Relaxed surfaces of SiFeCo2 (Fm-3m)

Miller indices refer to the conventional cell with roughly a = 5.6 Å. A slab's termination, or an adsorbate's site, needn't be the most stable one. Unless it was free, the lattice is the bulk crystal's, which may come from another functional.

A (110) slab (10 Co, 5 Fe and 5 Si atoms, net moment 28.5 μB), relaxed in r2SCAN:
20
Lattice="3.9601 0 0 0 5.6004 0 0 0 22.0601" pbc="T T F"
Si 0 0 7.069
Fe 0 2.8 7.06
Co 1.98 1.361 7.16
Co 1.98 4.239 7.16
Si 1.98 2.8 9.019
Fe 1.98 0 9.073
Co 0 1.408 9.071
Co 0 4.193 9.071
Si 0 0 11.03
Co 1.98 1.419 11.03
Fe 0 2.8 11.03
Co 1.98 4.181 11.03
Fe 1.98 0 12.987
Co 0 1.408 12.99
Si 1.98 2.8 13.041
Co 0 4.193 12.99
Co 1.98 1.361 14.9
Co 1.98 4.239 14.9
Si 0 0 14.991
Fe 0 2.8 15

A (110) slab with CO added as an adsorbate (1 C, 20 Co, 10 Fe, 1 O and 10 Si atoms, net moment 56 μB), relaxed in r2SCAN with the first 24 atoms held:
42
Lattice="3.9601 5.6004 0 -3.9601 5.6004 0 0 0 22.0601" pbc="T T F"
Si 0 0 5.819
Fe 0 2.8 5.81
Si 0 5.6 5.819
Fe 0 8.401 5.81
Co -1.98 4.239 5.91
Co 1.98 4.239 5.91
Co -1.98 6.962 5.91
Co 1.98 6.962 5.91
Co 0 1.408 7.821
Si -1.98 2.8 7.769
Si 1.98 2.8 7.769
Co 0 4.193 7.821
Fe -1.98 5.6 7.823
Fe 1.98 5.6 7.823
Co 0 7.008 7.821
Co 0 9.793 7.821
Si 0 0 9.78
Fe 0 2.8 9.78
Co -1.98 4.181 9.78
Co 1.98 4.181 9.78
Si 0 5.6 9.78
Co -1.98 7.02 9.78
Co 1.98 7.02 9.78
Fe 0 8.401 9.78
Co -0.002 1.409 11.746
Si 1.98 2.801 11.741
Co -0.003 4.192 11.746
Fe -1.98 5.608 11.737
Fe 1.98 5.594 11.737
Co 0.002 7.009 11.746
Co 0.003 9.793 11.746
Si -1.98 2.8 11.798
Si 0 0.001 13.727
Co 1.98 4.147 13.66
Co -1.98 4.262 13.656
Si 0 5.602 13.727
Co 1.98 6.94 13.655
Co -1.98 7.059 13.661
Fe -0.02 2.802 13.784
Fe 0.02 8.402 13.784
C -1.98 8.398 15.075
O 1.98 2.803 16.257

A (110) slab (20 Co, 10 Fe and 10 Si atoms, net moment 56.6 μB), relaxed in r2SCAN with the first 24 atoms held:
40
Lattice="3.9601 5.6004 0 -3.9601 5.6004 0 0 0 22.0601" pbc="T T F"
Si 0 0 5.819
Fe 0 2.8 5.81
Si 0 5.6 5.819
Fe 0 8.401 5.81
Co -1.98 4.239 5.91
Co 1.98 4.239 5.91
Co -1.98 6.962 5.91
Co 1.98 6.962 5.91
Co 0 1.408 7.821
Si -1.98 2.8 7.769
Si 1.98 2.8 7.769
Co 0 4.193 7.821
Fe -1.98 5.6 7.823
Fe 1.98 5.6 7.823
Co 0 7.008 7.821
Co 0 9.793 7.821
Si 0 0 9.78
Fe 0 2.8 9.78
Co -1.98 4.181 9.78
Co 1.98 4.181 9.78
Si 0 5.6 9.78
Co -1.98 7.02 9.78
Co 1.98 7.02 9.78
Fe 0 8.401 9.78
Co -0.001 1.408 11.736
Co -0.001 4.193 11.736
Fe -1.98 5.602 11.738
Fe 1.98 5.599 11.738
Co 0.001 7.008 11.736
Co 0.001 9.793 11.736
Si -1.98 2.8 11.791
Si 1.98 2.8 11.79
Co -1.98 4.242 13.647
Co 1.98 4.237 13.648
Co -1.98 6.964 13.648
Co 1.98 6.959 13.647
Si 0 0 13.74
Fe -0.003 2.8 13.748
Si 0 5.6 13.74
Fe 0.003 8.401 13.748
